Relaxed structures: P42/mnm MgF2(100) on F-43m BeS(110)

6 cells of MgF2(100) on 5 of BeS(110), with [001] along [1-1-2]; the film is strained by +4.3% and −3.7% in the plane and −0.4% along its normal. The learned potential PET-MAD placed the film on the substrate, for up to three pairs of terminations. DFT then relaxed up to 6 Å on each side of the interface, with the rest of the substrate held and the rest of the film rigid, and the same atoms of each slab alone.

The interface (55 Be, 96 F, 48 Mg and 55 S atoms), relaxed in r2SCAN+rVV10:
254
Lattice="3.4399 4.8647 0 -10.3196 9.7294 0 0 0 50.4" pbc="T T F"
S -1.722 3.59 6.916
S 1.717 3.59 6.916
S -8.602 8.455 6.916
S -5.162 8.455 6.916
S -1.722 8.455 6.916
Be -3.442 4.526 7.407
Be -0.002 4.526 7.407
Be -6.882 9.39 7.407
Be -3.442 9.39 7.407
Be -6.882 14.255 7.407
S 0.002 1.22 8.724
Be -1.718 2.434 8.666
Be 1.722 2.434 8.666
S -3.438 6.085 8.724
S 0.002 6.085 8.724
Be -5.158 7.299 8.666
Be -1.718 7.299 8.666
S -6.878 10.949 8.724
S -3.438 10.949 8.724
Be -5.158 12.164 8.666
S -1.72 3.641 10.422
S 1.72 3.641 10.422
S -8.599 8.506 10.422
S -5.159 8.506 10.422
S -1.719 8.506 10.422
Be -3.439 4.861 10.453
Be 0.001 4.861 10.453
Be -6.879 9.726 10.453
Be -3.439 9.726 10.453
Be -6.879 14.591 10.453
S 0 1.216 12.146
Be -1.72 2.432 12.146
Be 1.72 2.432 12.146
S -3.44 6.081 12.146
S 0 6.081 12.146
Be -5.16 7.297 12.146
Be -1.72 7.297 12.146
S -6.88 10.946 12.146
S -3.44 10.946 12.146
Be -5.16 12.162 12.146
Be 0 0 13.866
S -1.72 3.648 13.866
S 1.72 3.648 13.866
Be -3.44 4.865 13.866
Be 0 4.865 13.866
S -8.6 8.513 13.866
S -5.16 8.513 13.866
S -1.72 8.513 13.866
Be -6.88 9.729 13.866
Be -3.44 9.729 13.866
S 0 1.216 15.585
Be -1.72 2.432 15.585
Be 1.72 2.432 15.585
S -3.44 6.081 15.585
S 0 6.081 15.585
Be -5.16 7.297 15.585
Be -1.72 7.297 15.585
S -6.88 10.946 15.585
S -3.44 10.946 15.585
Be -5.16 12.162 15.585
Be 0 0 17.305
S -1.72 3.648 17.305
S 1.72 3.648 17.305
Be -3.44 4.865 17.305
Be 0 4.865 17.305
S -8.6 8.513 17.305
S -5.16 8.513 17.305
S -1.72 8.513 17.305
Be -6.88 9.729 17.305
Be -3.44 9.729 17.305
S 0 1.216 19.025
Be -1.72 2.432 19.025
Be 1.72 2.432 19.025
S -3.44 6.081 19.025
S 0 6.081 19.025
Be -5.16 7.297 19.025
Be -1.72 7.297 19.025
S -6.88 10.946 19.025
S -3.44 10.946 19.025
Be -5.16 12.162 19.025
S -1.711 3.647 20.74
Be -3.433 4.867 20.74
Be 0.004 4.852 20.707
S -8.601 8.503 20.74
S -5.139 8.524 20.746
Be -6.876 9.71 20.705
Be -6.882 14.569 20.742
S 1.708 3.628 20.775
S -1.717 8.522 20.763
Be -3.433 9.752 20.751
S 0.017 6.103 22.364
S -6.896 10.942 22.37
S -3.399 11.001 22.436
S -0.017 1.155 22.491
Be -1.69 2.423 22.46
S -3.423 6.085 22.458
Be -1.7 7.28 22.467
Be -5.131 7.387 22.544
Be -8.63 12.11 22.505
Be -5.168 12.127 22.46
Be -0.03 4.904 24.028
Be -6.907 9.703 24.031
Be -3.315 4.803 24.098
S -1.654 3.593 24.203
Be 3.368 4.771 24.208
S -8.647 8.437 24.201
Be -3.333 9.85 24.174
S 1.611 3.562 24.349
S -1.65 8.457 24.29
S -5.078 8.59 24.258
F 0.032 5.858 25.23
F -7.251 10.676 25.16
F -6.216 5.918 25.3
F -3.277 5.769 25.38
F -0.32 0.845 25.504
Mg -0.349 2.675 26.225
Mg -2.835 7.456 26.287
F -4.944 10.47 26.29
Mg 1.335 5.186 26.448
Mg -4.949 12.316 26.447
Mg -4.81 5.248 26.474
Mg -6.701 10.092 26.831
F -1.953 2.06 27.273
F -0.25 4.316 27.281
F -8.357 9.223 27.317
F -4.401 6.904 27.376
F -2.731 9.099 27.363
F -6.639 11.909 27.443
F -1.473 6.786 27.612
F 0.886 1.983 27.693
F -3.312 4.427 27.696
F 2.499 4.473 27.826
F -7.116 6.94 27.902
F -5.7 9.234 28.178
Mg -1.598 5.098 28.618
Mg 0.121 7.563 28.636
Mg -9.602 10.014 28.691
Mg -3.942 10 28.672
Mg -7.911 12.489 28.766
Mg -5.546 7.505 28.905
F 0.053 5.82 29.546
F -1.692 3.41 29.593
F -5.68 5.737 29.621
F -7.956 10.704 29.593
F -3.93 8.288 29.682
F -6.273 13.195 29.683
F -0.524 0.99 30.089
F 1.173 3.404 30.115
F -2.826 5.841 30.053
F -1.083 8.241 30.085
F -5.102 10.725 30.125
F -6.806 8.217 30.235
Mg -0.442 2.695 31.027
Mg -4.455 5.128 31.027
Mg 1.278 5.128 31.027
Mg -2.736 7.56 31.027
Mg -6.749 9.992 31.027
Mg -5.029 12.425 31.027
F -2.084 1.995 31.926
F -0.364 4.427 31.926
F -4.378 6.859 31.926
F -8.391 9.292 31.926
F -2.658 9.292 31.926
F -6.671 11.724 31.926
F 0.782 1.995 32.412
F -3.231 4.428 32.412
F 2.502 4.428 32.412
F -7.245 6.86 32.412
F -1.511 6.86 32.412
F -5.525 9.292 32.412
Mg -1.588 5.129 33.311
Mg -5.601 7.561 33.311
Mg 0.132 7.561 33.311
Mg -9.615 9.994 33.311
Mg -3.881 9.994 33.311
Mg -7.895 12.426 33.311
F -1.665 3.397 34.21
F -5.678 5.83 34.21
F 0.055 5.83 34.21
F -3.958 8.262 34.21
F -7.972 10.694 34.21
F -6.252 13.127 34.21
F -0.518 0.962 34.7
F 1.202 3.395 34.7
F -2.811 5.827 34.7
F -6.824 8.259 34.7
F -1.091 8.259 34.7
F -5.104 10.692 34.7
Mg -0.442 2.695 35.597
Mg -4.455 5.128 35.597
Mg 1.278 5.128 35.597
Mg -2.736 7.56 35.597
Mg -6.749 9.992 35.597
Mg -5.029 12.425 35.597
F -2.084 1.995 36.496
F -0.364 4.427 36.496
F -4.378 6.859 36.496
F -8.391 9.292 36.496
F -2.658 9.292 36.496
F -6.671 11.724 36.496
F 0.782 1.995 36.982
F -3.231 4.428 36.982
F 2.502 4.428 36.982
F -7.245 6.86 36.982
F -1.511 6.86 36.982
F -5.525 9.292 36.982
Mg -1.588 5.129 37.881
Mg -5.601 7.561 37.881
Mg 0.132 7.561 37.881
Mg -9.615 9.994 37.881
Mg -3.881 9.994 37.881
Mg -7.895 12.426 37.881
F -1.663 3.396 38.783
F -5.676 5.829 38.783
F 0.057 5.829 38.783
F -3.956 8.261 38.783
F -7.969 10.693 38.783
F -6.249 13.126 38.783
F -0.511 0.956 39.291
F 1.209 3.389 39.291
F -2.804 5.821 39.291
F -6.817 8.254 39.291
F -1.084 8.254 39.291
F -5.098 10.686 39.291
Mg -0.443 2.698 40.182
Mg -4.457 5.13 40.182
Mg 1.277 5.13 40.182
Mg -2.737 7.563 40.182
Mg -6.75 9.995 40.182
Mg -5.03 12.427 40.182
F -2.107 2.014 41.066
F -0.387 4.447 41.066
F -4.4 6.879 41.066
F -8.413 9.312 41.066
F -2.68 9.312 41.066
F -6.693 11.744 41.066
F 0.691 2.039 41.657
F -3.322 4.472 41.657
F 2.411 4.472 41.657
F -1.602 6.904 41.657
F -5.615 9.336 41.657
F -3.895 11.769 41.657
Mg -1.553 5.082 42.499
Mg -5.566 7.514 42.499
Mg 0.167 7.514 42.499
Mg -9.58 9.946 42.499
Mg -3.847 9.946 42.499
Mg -7.86 12.379 42.499
F -1.923 3.526 43.497
F -5.936 5.958 43.497
F -0.203 5.958 43.497
F -4.216 8.39 43.497
F -8.229 10.823 43.497
F -6.509 13.255 43.497

The strained slab of P42/mnm MgF2(100) alone (96 F and 48 Mg atoms), relaxed in r2SCAN+rVV10:
144
Lattice="3.4399 4.8647 0 -10.3196 9.7294 0 0 0 32" pbc="T T F"
F -0.751 1.091 6.978
F 0.969 3.523 6.978
F -3.044 5.956 6.978
F -7.057 8.389 6.978
F -1.324 8.389 6.977
F -5.337 10.821 6.978
Mg -0.392 2.655 7.956
Mg -4.405 5.088 7.956
Mg 1.328 5.088 7.956
Mg -2.685 7.521 7.956
Mg -6.698 9.953 7.956
Mg -4.978 12.385 7.956
F -2.163 2.044 8.796
F -0.443 4.476 8.796
F -4.457 6.909 8.796
F -8.47 9.341 8.796
F -2.736 9.341 8.796
F -6.75 11.773 8.796
F 0.765 2.019 9.397
F -3.248 4.452 9.397
F 2.485 4.452 9.397
F -7.261 6.884 9.397
F -1.528 6.884 9.396
F -5.541 9.316 9.397
Mg -1.58 5.131 10.268
Mg -5.593 7.563 10.268
Mg 0.14 7.563 10.268
Mg -9.607 9.995 10.268
Mg -3.873 9.996 10.268
Mg -7.887 12.428 10.268
F -1.647 3.39 11.163
F -5.66 5.822 11.163
F 0.073 5.822 11.163
F -3.94 8.255 11.163
F -7.953 10.687 11.163
F -6.233 13.119 11.163
F -0.502 0.961 11.677
F 1.218 3.393 11.677
F -2.795 5.825 11.677
F -6.809 8.258 11.677
F -1.076 8.258 11.677
F -5.089 10.69 11.677
Mg -0.43 2.695 12.576
Mg -4.443 5.127 12.576
Mg 1.29 5.127 12.576
Mg -2.723 7.559 12.576
Mg -6.736 9.992 12.576
Mg -5.016 12.424 12.576
F -2.072 1.994 13.475
F -0.352 4.426 13.475
F -4.365 6.859 13.475
F -8.378 9.291 13.475
F -2.645 9.291 13.475
F -6.658 11.724 13.475
F 0.794 1.995 13.961
F -3.219 4.427 13.961
F 2.514 4.427 13.961
F -7.232 6.859 13.961
F -1.499 6.859 13.961
F -5.512 9.292 13.961
Mg -1.576 5.128 14.859
Mg -5.589 7.561 14.859
Mg 0.144 7.561 14.859
Mg -9.602 9.993 14.859
Mg -3.869 9.993 14.859
Mg -7.882 12.425 14.859
F -1.653 3.397 15.758
F -5.666 5.829 15.758
F 0.067 5.829 15.758
F -3.946 8.261 15.758
F -7.959 10.694 15.758
F -6.239 13.126 15.758
F -0.505 0.962 16.248
F 1.215 3.394 16.248
F -2.799 5.826 16.248
F -6.812 8.259 16.248
F -1.079 8.259 16.248
F -5.092 10.691 16.248
Mg -0.43 2.695 17.145
Mg -4.443 5.127 17.145
Mg 1.29 5.127 17.145
Mg -2.723 7.559 17.145
Mg -6.736 9.992 17.145
Mg -5.016 12.424 17.145
F -2.072 1.994 18.044
F -0.352 4.426 18.044
F -4.365 6.859 18.044
F -8.378 9.291 18.044
F -2.645 9.291 18.044
F -6.658 11.724 18.044
F 0.794 1.995 18.53
F -3.219 4.427 18.53
F 2.514 4.427 18.53
F -7.232 6.859 18.53
F -1.499 6.859 18.53
F -5.512 9.292 18.53
Mg -1.576 5.128 19.429
Mg -5.589 7.561 19.429
Mg 0.144 7.561 19.429
Mg -9.602 9.993 19.429
Mg -3.869 9.993 19.429
Mg -7.882 12.425 19.429
F -1.65 3.396 20.331
F -5.663 5.828 20.331
F 0.07 5.828 20.331
F -3.943 8.261 20.331
F -7.956 10.693 20.331
F -6.237 13.125 20.331
F -0.498 0.956 20.839
F 1.222 3.388 20.839
F -2.792 5.82 20.839
F -6.805 8.253 20.839
F -1.072 8.253 20.839
F -5.085 10.685 20.839
Mg -0.431 2.697 21.73
Mg -4.444 5.13 21.73
Mg 1.289 5.13 21.73
Mg -2.724 7.562 21.73
Mg -6.737 9.994 21.73
Mg -5.017 12.427 21.73
F -2.094 2.014 22.615
F -0.374 4.446 22.615
F -4.388 6.879 22.615
F -8.401 9.311 22.615
F -2.668 9.311 22.615
F -6.681 11.743 22.615
F 0.704 2.039 23.205
F -3.309 4.471 23.205
F 2.424 4.471 23.205
F -7.322 6.903 23.205
F -1.589 6.903 23.205
F -5.602 9.336 23.205
Mg -1.541 5.081 24.047
Mg -5.554 7.513 24.047
Mg 0.179 7.513 24.047
Mg -9.567 9.946 24.047
Mg -3.834 9.946 24.047
Mg -7.847 12.378 24.047
F -1.91 3.525 25.045
F -5.923 5.958 25.045
F -0.19 5.958 25.045
F -4.204 8.39 25.045
F -8.217 10.822 25.045
F -6.497 13.255 25.045
